Relaxed structures from a DFT study of the reaction P2(g) → P2* (adsorption of a growth species) on clean Ge(001)-2×1

They can include metastable forms and reference structures, such as a clean host or a free molecule. Learned potentials proposed many of the starting structures, and made any amorphous part.

A slab (Ge112H32P2), relaxed in r2SCAN+rVV10 with the first 64 atoms held:
146
Lattice="16.001 0 0 0 16.001 0 0 0 25" pbc="T T F"
H 2 0.829 6
H 6 0.829 6
H 10.001 0.829 6
H 14.001 0.829 6
H 2 3.171 6
H 6 3.171 6
H 10.001 3.171 6
H 14.001 3.171 6
H 2 4.829 6
H 6 4.829 6
H 10.001 4.829 6
H 14.001 4.829 6
H 2 7.171 6
H 6 7.171 6
H 10.001 7.171 6
H 14.001 7.171 6
H 2 8.83 6
H 6 8.83 6
H 10.001 8.83 6
H 14.001 8.83 6
H 2 11.172 6
H 6 11.172 6
H 10.001 11.172 6
H 14.001 11.172 6
H 2 12.83 6
H 6 12.83 6
H 10.001 12.83 6
H 14.001 12.83 6
H 2 15.172 6
H 6 15.172 6
H 10.001 15.172 6
H 14.001 15.172 6
Ge 2 2 7
Ge 6 2 7
Ge 10.001 2 7
Ge 14.001 2 7
Ge 2 6 7
Ge 6 6 7
Ge 10.001 6 7
Ge 14.001 6 7
Ge 2 10.001 7
Ge 6 10.001 7
Ge 10.001 10.001 7
Ge 14.001 10.001 7
Ge 2 14.001 7
Ge 6 14.001 7
Ge 10.001 14.001 7
Ge 14.001 14.001 7
Ge 0 2 8.414
Ge 4 2 8.414
Ge 8.001 2 8.414
Ge 12.001 2 8.414
Ge 0 6 8.414
Ge 4 6 8.414
Ge 8.001 6 8.414
Ge 12.001 6 8.414
Ge 0 10.001 8.414
Ge 4 10.001 8.414
Ge 8.001 10.001 8.414
Ge 12.001 10.001 8.414
Ge 0 14.001 8.414
Ge 4 14.001 8.414
Ge 8.001 14.001 8.414
Ge 12.001 14.001 8.414
Ge 4.059 0.002 9.826
Ge 7.989 0.001 9.826
Ge 12.048 0.002 9.834
Ge 15.976 0.003 9.832
Ge 4.008 3.993 9.819
Ge 7.952 3.99 9.819
Ge 12.017 3.987 9.817
Ge 15.947 3.992 9.817
Ge 4.054 8.009 9.817
Ge 7.984 8.014 9.817
Ge 12.048 8.011 9.819
Ge 15.993 8.008 9.819
Ge 4.025 11.998 9.832
Ge 7.953 11.999 9.834
Ge 12.012 12 9.826
Ge 15.942 11.999 9.826
Ge 2.026 -0.001 11.147
Ge 9.982 3.949 11.141
Ge 1.97 3.998 11.147
Ge 2.03 8.004 11.148
Ge 10.018 8.049 11.141
Ge 1.974 12.002 11.146
Ge 10.018 0.016 11.172
Ge 9.984 11.981 11.171
Ge 14.013 0.01 11.346
Ge 5.973 3.981 11.304
Ge 13.982 3.971 11.313
Ge 6.018 8.03 11.313
Ge 14.028 8.021 11.304
Ge 5.989 11.992 11.347
Ge 13.968 12.006 11.33
Ge 6.033 15.996 11.33
Ge 10 5.999 12.411
Ge 1.993 1.998 12.537
Ge 2 6 12.533
Ge 2.006 10.004 12.538
Ge 2 14.001 12.537
Ge 10.001 13.998 12.529
Ge 10.015 1.994 12.606
Ge 9.986 10.003 12.605
Ge 5.933 6 12.709
Ge 14.068 6.001 12.709
Ge 5.985 1.998 12.796
Ge 13.974 2.002 12.836
Ge 6.028 10 12.836
Ge 14.016 10.003 12.796
Ge 6.001 14.001 12.8
Ge 14.001 14.001 12.799
Ge 8.066 6.022 13.885
Ge 11.934 5.98 13.884
Ge 3.902 1.867 14.134
Ge 0.084 2.131 14.135
Ge 0.093 5.871 14.129
Ge 3.907 6.13 14.128
Ge 3.917 9.87 14.135
Ge 0.097 10.134 14.135
Ge 0.09 13.873 14.136
Ge 8.096 13.859 14.13
Ge 3.911 14.129 14.134
Ge 11.907 14.143 14.131
Ge 11.881 1.875 14.219
Ge 8.061 2.009 14.186
Ge 11.939 9.995 14.185
Ge 8.12 10.128 14.217
Ge 0.99 0.002 14.921
Ge 3.01 4 14.919
Ge 0.989 8.001 14.918
Ge 3.013 11.999 14.923
Ge 10.949 12.069 14.988
Ge 9.054 15.936 14.985
Ge 8.828 4.14 15.164
Ge 11.29 4.082 15.204
Ge 8.713 7.921 15.203
Ge 11.175 7.862 15.164
Ge 3.381 8 15.748
Ge 0.619 4.002 15.75
Ge 0.624 12.004 15.751
Ge 8.57 12.03 15.806
Ge 3.377 15.998 15.75
Ge 11.431 15.973 15.806
P 10.008 4.898 17.124
P 9.994 7.105 17.124

A slab (Ge112H32P2), relaxed in r2SCAN+rVV10 with the first 64 atoms held:
146
Lattice="16.001 0 0 0 16.001 0 0 0 25" pbc="T T F"
H 2 0.829 6
H 6 0.829 6
H 10.001 0.829 6
H 14.001 0.829 6
H 2 3.171 6
H 6 3.171 6
H 10.001 3.171 6
H 14.001 3.171 6
H 2 4.829 6
H 6 4.829 6
H 10.001 4.829 6
H 14.001 4.829 6
H 2 7.171 6
H 6 7.171 6
H 10.001 7.171 6
H 14.001 7.171 6
H 2 8.83 6
H 6 8.83 6
H 10.001 8.83 6
H 14.001 8.83 6
H 2 11.172 6
H 6 11.172 6
H 10.001 11.172 6
H 14.001 11.172 6
H 2 12.83 6
H 6 12.83 6
H 10.001 12.83 6
H 14.001 12.83 6
H 2 15.172 6
H 6 15.172 6
H 10.001 15.172 6
H 14.001 15.172 6
Ge 2 2 7
Ge 6 2 7
Ge 10.001 2 7
Ge 14.001 2 7
Ge 2 6 7
Ge 6 6 7
Ge 10.001 6 7
Ge 14.001 6 7
Ge 2 10.001 7
Ge 6 10.001 7
Ge 10.001 10.001 7
Ge 14.001 10.001 7
Ge 2 14.001 7
Ge 6 14.001 7
Ge 10.001 14.001 7
Ge 14.001 14.001 7
Ge 0 2 8.414
Ge 4 2 8.414
Ge 8.001 2 8.414
Ge 12.001 2 8.414
Ge 0 6 8.414
Ge 4 6 8.414
Ge 8.001 6 8.414
Ge 12.001 6 8.414
Ge 0 10.001 8.414
Ge 4 10.001 8.414
Ge 8.001 10.001 8.414
Ge 12.001 10.001 8.414
Ge 0 14.001 8.414
Ge 4 14.001 8.414
Ge 8.001 14.001 8.414
Ge 12.001 14.001 8.414
Ge 4.017 0.003 9.834
Ge 7.94 0.001 9.834
Ge 11.997 0.001 9.838
Ge 15.931 0.001 9.826
Ge 4.058 3.993 9.814
Ge 7.992 4 9.827
Ge 12.074 3.991 9.814
Ge 15.993 3.999 9.824
Ge 4.009 8.005 9.818
Ge 7.945 8.002 9.817
Ge 12.039 8.013 9.805
Ge 15.944 8.001 9.822
Ge 4.057 12.001 9.824
Ge 7.98 11.997 9.828
Ge 12.05 11.995 9.833
Ge 15.981 12.001 9.825
Ge 1.963 0.003 11.145
Ge 2.036 3.999 11.145
Ge 10.052 3.959 11.132
Ge 1.971 7.999 11.148
Ge 10.001 8.014 11.104
Ge 2.025 12.006 11.144
Ge 9.957 0.024 11.184
Ge 10.015 11.994 11.167
Ge 5.977 0.018 11.35
Ge 13.961 0.006 11.333
Ge 6.016 3.972 11.311
Ge 14.037 3.989 11.322
Ge 5.969 8.007 11.309
Ge 13.979 8 11.326
Ge 6.024 12.009 11.333
Ge 14.022 12.007 11.332
Ge 10.063 6.008 12.427
Ge 1.99 2.001 12.538
Ge 2.011 6 12.539
Ge 1.989 10.004 12.529
Ge 1.993 14.004 12.536
Ge 9.942 2.016 12.6
Ge 9.965 9.967 12.555
Ge 9.995 13.996 12.551
Ge 5.96 5.989 12.72
Ge 6.023 2.012 12.839
Ge 13.972 2.002 12.801
Ge 14.016 5.992 12.772
Ge 5.965 10 12.784
Ge 14.003 10.003 12.788
Ge 5.99 14.008 12.798
Ge 13.99 14.006 12.794
Ge 8.124 5.958 13.85
Ge 0.07 1.868 14.128
Ge 3.907 2.134 14.129
Ge 11.928 5.804 14.088
Ge 3.926 5.862 14.14
Ge 0.092 6.118 14.12
Ge 0.083 9.868 14.132
Ge 3.89 10.132 14.131
Ge 11.903 10.151 14.122
Ge 3.902 13.877 14.134
Ge 11.905 13.897 14.142
Ge 0.077 14.131 14.13
Ge 8.072 14.171 14.145
Ge 8.095 1.988 14.234
Ge 11.888 2.163 14.153
Ge 8.033 9.951 14.157
Ge 3.004 0.008 14.919
Ge 10.991 0.032 14.918
Ge 0.984 3.99 14.919
Ge 3.015 7.991 14.913
Ge 11.161 7.961 14.881
Ge 0.978 12.002 14.916
Ge 8.994 12.061 14.962
Ge 8.796 4.138 15.314
Ge 8.683 7.83 15.292
Ge 0.612 0.001 15.744
Ge 0.62 7.988 15.738
Ge 3.368 12.004 15.748
Ge 8.619 0.035 15.757
Ge 3.378 3.994 15.754
Ge 11.366 4.031 15.787
Ge 11.392 12.013 15.753
P 7.963 4.988 17.378
P 8.028 7.009 17.444

A slab (Ge112H32P2), relaxed in r2SCAN+rVV10 with the first 64 atoms held:
146
Lattice="16.001 0 0 0 16.001 0 0 0 25" pbc="T T F"
H 2 0.829 6
H 6 0.829 6
H 10.001 0.829 6
H 14.001 0.829 6
H 2 3.171 6
H 6 3.171 6
H 10.001 3.171 6
H 14.001 3.171 6
H 2 4.829 6
H 6 4.829 6
H 10.001 4.829 6
H 14.001 4.829 6
H 2 7.171 6
H 6 7.171 6
H 10.001 7.171 6
H 14.001 7.171 6
H 2 8.83 6
H 6 8.83 6
H 10.001 8.83 6
H 14.001 8.83 6
H 2 11.172 6
H 6 11.172 6
H 10.001 11.172 6
H 14.001 11.172 6
H 2 12.83 6
H 6 12.83 6
H 10.001 12.83 6
H 14.001 12.83 6
H 2 15.172 6
H 6 15.172 6
H 10.001 15.172 6
H 14.001 15.172 6
Ge 2 2 7
Ge 6 2 7
Ge 10.001 2 7
Ge 14.001 2 7
Ge 2 6 7
Ge 6 6 7
Ge 10.001 6 7
Ge 14.001 6 7
Ge 2 10.001 7
Ge 6 10.001 7
Ge 10.001 10.001 7
Ge 14.001 10.001 7
Ge 2 14.001 7
Ge 6 14.001 7
Ge 10.001 14.001 7
Ge 14.001 14.001 7
Ge 0 2 8.414
Ge 4 2 8.414
Ge 8.001 2 8.414
Ge 12.001 2 8.414
Ge 0 6 8.414
Ge 4 6 8.414
Ge 8.001 6 8.414
Ge 12.001 6 8.414
Ge 0 10.001 8.414
Ge 4 10.001 8.414
Ge 8.001 10.001 8.414
Ge 12.001 10.001 8.414
Ge 0 14.001 8.414
Ge 4 14.001 8.414
Ge 8.001 14.001 8.414
Ge 12.001 14.001 8.414
Ge 4.07 0.001 9.826
Ge 8.005 0.002 9.838
Ge 12.06 0.002 9.834
Ge 15.983 0.004 9.834
Ge 4.008 3.998 9.823
Ge 7.928 3.992 9.815
Ge 12.008 3.999 9.827
Ge 15.943 3.993 9.813
Ge 4.056 8.001 9.823
Ge 7.962 8.013 9.806
Ge 12.054 8.001 9.817
Ge 15.991 8.005 9.818
Ge 4.02 12.001 9.824
Ge 7.951 11.996 9.833
Ge 12.02 11.997 9.828
Ge 15.943 12.001 9.824
Ge 2.037 0.002 11.145
Ge 1.964 3.999 11.144
Ge 9.949 3.959 11.134
Ge 2.028 8 11.147
Ge 10 8.013 11.104
Ge 1.975 12.003 11.143
Ge 10.044 0.02 11.185
Ge 9.986 11.987 11.169
Ge 6.041 0.006 11.333
Ge 14.024 0.017 11.348
Ge 5.965 3.991 11.321
Ge 13.985 3.972 11.309
Ge 6.022 8 11.327
Ge 14.031 8.007 11.309
Ge 5.979 12.007 11.331
Ge 13.977 12.01 11.332
Ge 9.928 6.007 12.429
Ge 2.009 2.001 12.538
Ge 1.986 5.999 12.537
Ge 2.011 10.003 12.532
Ge 2.008 14.002 12.533
Ge 10.008 13.991 12.548
Ge 10.058 2.013 12.602
Ge 10.031 9.961 12.563
Ge 14.039 5.988 12.72
Ge 6.029 2.004 12.8
Ge 13.977 2.012 12.835
Ge 5.984 5.993 12.773
Ge 5.997 10.004 12.787
Ge 14.034 10.001 12.783
Ge 6.012 14.006 12.796
Ge 14.011 14.009 12.798
Ge 11.874 5.962 13.845
Ge 3.93 1.874 14.126
Ge 0.091 2.133 14.127
Ge 8.07 5.811 14.092
Ge 0.072 5.863 14.137
Ge 3.905 6.122 14.119
Ge 3.917 9.873 14.133
Ge 0.106 10.132 14.129
Ge 8.09 10.156 14.132
Ge 0.099 13.876 14.131
Ge 8.101 13.898 14.14
Ge 3.922 14.134 14.129
Ge 11.93 14.17 14.143
Ge 11.907 1.989 14.234
Ge 8.112 2.17 14.157
Ge 11.97 9.95 14.16
Ge 0.997 0.008 14.916
Ge 9.01 0.037 14.915
Ge 3.014 3.995 14.919
Ge 0.983 7.992 14.911
Ge 8.84 7.969 14.882
Ge 3.022 12.007 14.918
Ge 11.009 12.061 14.961
Ge 11.204 4.141 15.31
Ge 11.319 7.829 15.293
Ge 3.388 0.005 15.74
Ge 3.375 7.992 15.737
Ge 0.63 12.004 15.746
Ge 11.382 0.036 15.755
Ge 0.62 3.994 15.752
Ge 8.634 4.036 15.793
Ge 8.615 12.019 15.759
P 12.047 4.986 17.37
P 11.971 7.007 17.446

A slab (Ge112H32P2), relaxed in r2SCAN+rVV10 with the first 64 atoms held:
146
Lattice="16.001 0 0 0 16.001 0 0 0 25" pbc="T T F"
H 2 0.829 6
H 6 0.829 6
H 10.001 0.829 6
H 14.001 0.829 6
H 2 3.171 6
H 6 3.171 6
H 10.001 3.171 6
H 14.001 3.171 6
H 2 4.829 6
H 6 4.829 6
H 10.001 4.829 6
H 14.001 4.829 6
H 2 7.171 6
H 6 7.171 6
H 10.001 7.171 6
H 14.001 7.171 6
H 2 8.83 6
H 6 8.83 6
H 10.001 8.83 6
H 14.001 8.83 6
H 2 11.172 6
H 6 11.172 6
H 10.001 11.172 6
H 14.001 11.172 6
H 2 12.83 6
H 6 12.83 6
H 10.001 12.83 6
H 14.001 12.83 6
H 2 15.172 6
H 6 15.172 6
H 10.001 15.172 6
H 14.001 15.172 6
Ge 2 2 7
Ge 6 2 7
Ge 10.001 2 7
Ge 14.001 2 7
Ge 2 6 7
Ge 6 6 7
Ge 10.001 6 7
Ge 14.001 6 7
Ge 2 10.001 7
Ge 6 10.001 7
Ge 10.001 10.001 7
Ge 14.001 10.001 7
Ge 2 14.001 7
Ge 6 14.001 7
Ge 10.001 14.001 7
Ge 14.001 14.001 7
Ge 0 2 8.414
Ge 4 2 8.414
Ge 8.001 2 8.414
Ge 12.001 2 8.414
Ge 0 6 8.414
Ge 4 6 8.414
Ge 8.001 6 8.414
Ge 12.001 6 8.414
Ge 0 10.001 8.414
Ge 4 10.001 8.414
Ge 8.001 10.001 8.414
Ge 12.001 10.001 8.414
Ge 0 14.001 8.414
Ge 4 14.001 8.414
Ge 8.001 14.001 8.414
Ge 12.001 14.001 8.414
Ge 4.066 4.002 9.831
Ge 15.972 4.004 9.837
Ge 3.997 7.989 9.808
Ge 7.93 7.985 9.803
Ge 12.033 7.981 9.805
Ge 15.956 7.987 9.806
Ge 0.003 12.013 9.808
Ge 4.045 12.014 9.806
Ge 7.969 12.02 9.805
Ge 12.071 12.017 9.803
Ge 4.029 15.997 9.837
Ge 15.935 15.999 9.832
Ge 8.002 4.013 9.852
Ge 12.036 4.013 9.857
Ge 7.965 15.988 9.857
Ge 11.999 15.988 9.853
Ge 1.973 0.005 11.145
Ge 2.027 3.998 11.145
Ge 9.975 7.916 11.083
Ge 1.969 7.998 11.146
Ge 2.031 12.005 11.145
Ge 10.026 12.086 11.083
Ge 10.022 4.051 11.248
Ge 9.979 15.951 11.249
Ge 13.963 0.001 11.349
Ge 6.039 3.999 11.349
Ge 5.953 7.965 11.285
Ge 14.001 7.957 11.293
Ge 6 12.044 11.292
Ge 14.049 12.035 11.285
Ge 14.009 4.013 11.361
Ge 5.993 15.988 11.361
Ge 10.001 10.001 12.232
Ge 2 2.002 12.539
Ge 1.994 5.997 12.533
Ge 2 10.002 12.531
Ge 2.006 14.005 12.533
Ge 10.001 2.001 12.574
Ge 5.908 10.001 12.641
Ge 14.092 10 12.641
Ge 10.008 6.083 12.703
Ge 9.994 13.918 12.704
Ge 6.006 1.997 12.815
Ge 13.995 2.003 12.815
Ge 5.994 6.009 12.814
Ge 13.973 6.012 12.848
Ge 6.028 13.989 12.848
Ge 14.008 13.992 12.814
Ge 8.08 10.017 13.693
Ge 11.921 9.984 13.694
Ge 0.089 1.871 14.139
Ge 3.91 2.126 14.138
Ge 3.9 5.867 14.13
Ge 0.09 6.132 14.131
Ge 0.081 9.873 14.116
Ge 3.918 10.126 14.116
Ge 3.911 13.867 14.132
Ge 0.1 14.131 14.13
Ge 8.094 1.866 14.166
Ge 11.907 2.133 14.166
Ge 11.918 5.996 14.301
Ge 8.022 6.123 14.281
Ge 11.98 13.878 14.282
Ge 8.084 14.004 14.302
Ge 0.99 4.002 14.924
Ge 3.013 8.002 14.909
Ge 0.986 11.996 14.911
Ge 3.011 15.995 14.924
Ge 10.978 0.008 14.982
Ge 9.023 3.99 14.983
Ge 8.796 8.331 15.277
Ge 11.282 8.262 15.276
Ge 8.719 11.737 15.277
Ge 11.206 11.671 15.278
Ge 3.378 3.999 15.75
Ge 0.621 8.007 15.738
Ge 3.38 11.992 15.739
Ge 0.623 15.999 15.749
Ge 11.39 4.01 15.784
Ge 8.612 15.99 15.781
P 8.89 10.012 17.083
P 11.113 9.988 17.084

A slab (Ge112H32P2), relaxed in r2SCAN+rVV10 with the first 64 atoms held:
146
Lattice="16.001 0 0 0 16.001 0 0 0 25" pbc="T T F"
H 2 0.829 6
H 6 0.829 6
H 10.001 0.829 6
H 14.001 0.829 6
H 2 3.171 6
H 6 3.171 6
H 10.001 3.171 6
H 14.001 3.171 6
H 2 4.829 6
H 6 4.829 6
H 10.001 4.829 6
H 14.001 4.829 6
H 2 7.171 6
H 6 7.171 6
H 10.001 7.171 6
H 14.001 7.171 6
H 2 8.83 6
H 6 8.83 6
H 10.001 8.83 6
H 14.001 8.83 6
H 2 11.172 6
H 6 11.172 6
H 10.001 11.172 6
H 14.001 11.172 6
H 2 12.83 6
H 6 12.83 6
H 10.001 12.83 6
H 14.001 12.83 6
H 2 15.172 6
H 6 15.172 6
H 10.001 15.172 6
H 14.001 15.172 6
Ge 2 2 7
Ge 6 2 7
Ge 10.001 2 7
Ge 14.001 2 7
Ge 2 6 7
Ge 6 6 7
Ge 10.001 6 7
Ge 14.001 6 7
Ge 2 10.001 7
Ge 6 10.001 7
Ge 10.001 10.001 7
Ge 14.001 10.001 7
Ge 2 14.001 7
Ge 6 14.001 7
Ge 10.001 14.001 7
Ge 14.001 14.001 7
Ge 0 2 8.414
Ge 4 2 8.414
Ge 8.001 2 8.414
Ge 12.001 2 8.414
Ge 0 6 8.414
Ge 4 6 8.414
Ge 8.001 6 8.414
Ge 12.001 6 8.414
Ge 0 10.001 8.414
Ge 4 10.001 8.414
Ge 8.001 10.001 8.414
Ge 12.001 10.001 8.414
Ge 0 14.001 8.414
Ge 4 14.001 8.414
Ge 8.001 14.001 8.414
Ge 12.001 14.001 8.414
Ge 4.014 0 9.827
Ge 7.939 0 9.826
Ge 12.012 0 9.825
Ge 15.937 0 9.824
Ge 4.057 3.997 9.819
Ge 7.988 3.999 9.822
Ge 12.057 3.999 9.826
Ge 15.987 3.999 9.822
Ge 4.013 8 9.824
Ge 7.954 8.001 9.826
Ge 12.016 8 9.827
Ge 15.937 8.001 9.825
Ge 4.057 12.004 9.818
Ge 7.989 12.003 9.823
Ge 12.057 12.001 9.826
Ge 15.987 12.003 9.822
Ge 1.967 0.001 11.145
Ge 2.03 4 11.144
Ge 1.969 8.001 11.144
Ge 2.03 12.003 11.143
Ge 9.969 0 11.152
Ge 10.025 4.007 11.154
Ge 9.979 8.001 11.163
Ge 10.025 11.996 11.155
Ge 5.973 0 11.333
Ge 13.97 0 11.33
Ge 6.025 3.987 11.315
Ge 14.031 3.998 11.323
Ge 5.98 8 11.317
Ge 13.973 8 11.334
Ge 6.025 12.012 11.314
Ge 14.031 12.003 11.323
Ge 1.999 2.001 12.533
Ge 10.004 2.003 12.537
Ge 2 6 12.533
Ge 10.039 5.998 12.545
Ge 2.001 10.003 12.53
Ge 10.039 10.003 12.545
Ge 1.999 14.002 12.535
Ge 10.003 14 12.541
Ge 6 2 12.796
Ge 14.001 2 12.789
Ge 5.974 5.989 12.761
Ge 14.005 5.988 12.785
Ge 5.973 10.011 12.762
Ge 14.005 10.012 12.787
Ge 6 13.999 12.794
Ge 14.002 14 12.788
Ge 0.087 1.87 14.129
Ge 8.09 1.853 14.135
Ge 3.91 2.129 14.128
Ge 11.916 2.129 14.132
Ge 3.909 5.866 14.129
Ge 11.928 5.882 14.12
Ge 8.065 6 14.08
Ge 0.087 6.126 14.123
Ge 0.088 9.871 14.122
Ge 8.065 9.998 14.079
Ge 3.907 10.133 14.128
Ge 11.927 10.12 14.12
Ge 3.913 13.871 14.13
Ge 11.918 13.873 14.135
Ge 0.086 14.127 14.129
Ge 8.088 14.146 14.137
Ge 3.012 -0.001 14.915
Ge 11.011 0 14.918
Ge 9.043 3.944 14.941
Ge 0.987 3.999 14.915
Ge 3.014 7.999 14.912
Ge 0.986 11.998 14.916
Ge 9.042 12.054 14.94
Ge 11.343 8.001 15.225
Ge 8.87 8 15.276
Ge 3.378 3.997 15.746
Ge 11.425 4.014 15.742
Ge 0.623 7.998 15.736
Ge 3.378 12.002 15.746
Ge 11.425 11.988 15.742
Ge 0.621 15.999 15.74
Ge 8.622 -0.001 15.755
P 9.051 8.003 17.634
P 11.085 8.003 17.597

A slab (Ge112H32P2), relaxed in r2SCAN+rVV10 with the first 64 atoms held:
146
Lattice="16.001 0 0 0 16.001 0 0 0 25" pbc="T T F"
H 2 0.829 6
H 6 0.829 6
H 10.001 0.829 6
H 14.001 0.829 6
H 2 3.171 6
H 6 3.171 6
H 10.001 3.171 6
H 14.001 3.171 6
H 2 4.829 6
H 6 4.829 6
H 10.001 4.829 6
H 14.001 4.829 6
H 2 7.171 6
H 6 7.171 6
H 10.001 7.171 6
H 14.001 7.171 6
H 2 8.83 6
H 6 8.83 6
H 10.001 8.83 6
H 14.001 8.83 6
H 2 11.172 6
H 6 11.172 6
H 10.001 11.172 6
H 14.001 11.172 6
H 2 12.83 6
H 6 12.83 6
H 10.001 12.83 6
H 14.001 12.83 6
H 2 15.172 6
H 6 15.172 6
H 10.001 15.172 6
H 14.001 15.172 6
Ge 2 2 7
Ge 6 2 7
Ge 10.001 2 7
Ge 14.001 2 7
Ge 2 6 7
Ge 6 6 7
Ge 10.001 6 7
Ge 14.001 6 7
Ge 2 10.001 7
Ge 6 10.001 7
Ge 10.001 10.001 7
Ge 14.001 10.001 7
Ge 2 14.001 7
Ge 6 14.001 7
Ge 10.001 14.001 7
Ge 14.001 14.001 7
Ge 0 2 8.414
Ge 4 2 8.414
Ge 8.001 2 8.414
Ge 12.001 2 8.414
Ge 0 6 8.414
Ge 4 6 8.414
Ge 8.001 6 8.414
Ge 12.001 6 8.414
Ge 0 10.001 8.414
Ge 4 10.001 8.414
Ge 8.001 10.001 8.414
Ge 12.001 10.001 8.414
Ge 0 14.001 8.414
Ge 4 14.001 8.414
Ge 8.001 14.001 8.414
Ge 12.001 14.001 8.414
Ge 4.065 0 9.824
Ge 7.989 0 9.826
Ge 12.062 0 9.826
Ge 15.987 0 9.827
Ge 4.015 3.998 9.821
Ge 7.944 4 9.826
Ge 12.012 3.998 9.823
Ge 15.945 3.998 9.818
Ge 4.065 8 9.824
Ge 7.986 8.001 9.827
Ge 12.046 8 9.826
Ge 15.988 8.001 9.824
Ge 4.015 12.003 9.821
Ge 7.945 12.002 9.826
Ge 12.012 12.002 9.823
Ge 15.944 12.004 9.819
Ge 2.033 0.001 11.144
Ge 1.971 4 11.143
Ge 2.032 8.002 11.144
Ge 1.971 12.002 11.143
Ge 10.033 -0.001 11.152
Ge 9.976 4.005 11.155
Ge 10.022 8 11.163
Ge 9.976 11.992 11.154
Ge 6.031 0 11.33
Ge 14.028 0.001 11.333
Ge 5.97 3.998 11.323
Ge 13.976 3.988 11.315
Ge 6.028 8.001 11.334
Ge 14.021 8.001 11.317
Ge 5.97 12.004 11.323
Ge 13.976 12.014 11.315
Ge 2 2.001 12.533
Ge 9.998 2 12.541
Ge 2 6 12.531
Ge 9.963 5.997 12.544
Ge 2 10.003 12.532
Ge 9.963 10.002 12.546
Ge 2.001 14.001 12.532
Ge 9.998 13.996 12.537
Ge 5.999 2.001 12.788
Ge 14.001 2.001 12.794
Ge 5.997 5.989 12.786
Ge 14.028 5.991 12.761
Ge 5.997 10.013 12.785
Ge 14.027 10.012 12.761
Ge 6 14.001 12.79
Ge 14.001 14.001 12.796
Ge 3.913 1.874 14.128
Ge 11.913 1.857 14.138
Ge 0.088 2.127 14.129
Ge 8.082 2.13 14.135
Ge 0.092 5.865 14.129
Ge 8.075 5.884 14.12
Ge 11.936 6.004 14.079
Ge 3.912 6.13 14.122
Ge 3.914 9.875 14.121
Ge 11.936 10.003 14.081
Ge 0.092 10.132 14.128
Ge 8.074 10.119 14.121
Ge 0.089 13.869 14.129
Ge 8.086 13.873 14.132
Ge 3.913 14.13 14.128
Ge 11.912 14.15 14.136
Ge 8.99 0.002 14.918
Ge 10.958 3.949 14.94
Ge 3.013 4.003 14.915
Ge 0.987 7.998 14.911
Ge 3.013 12.002 14.915
Ge 10.959 12.058 14.942
Ge 0.989 15.998 14.914
Ge 8.662 8.001 15.226
Ge 11.135 8.003 15.278
Ge 3.379 0.002 15.74
Ge 0.621 3.996 15.745
Ge 8.577 4.015 15.741
Ge 3.378 8.003 15.734
Ge 0.621 12.001 15.745
Ge 8.576 11.989 15.743
Ge 11.38 0.003 15.755
P 8.921 7.996 17.598
P 10.955 7.995 17.636
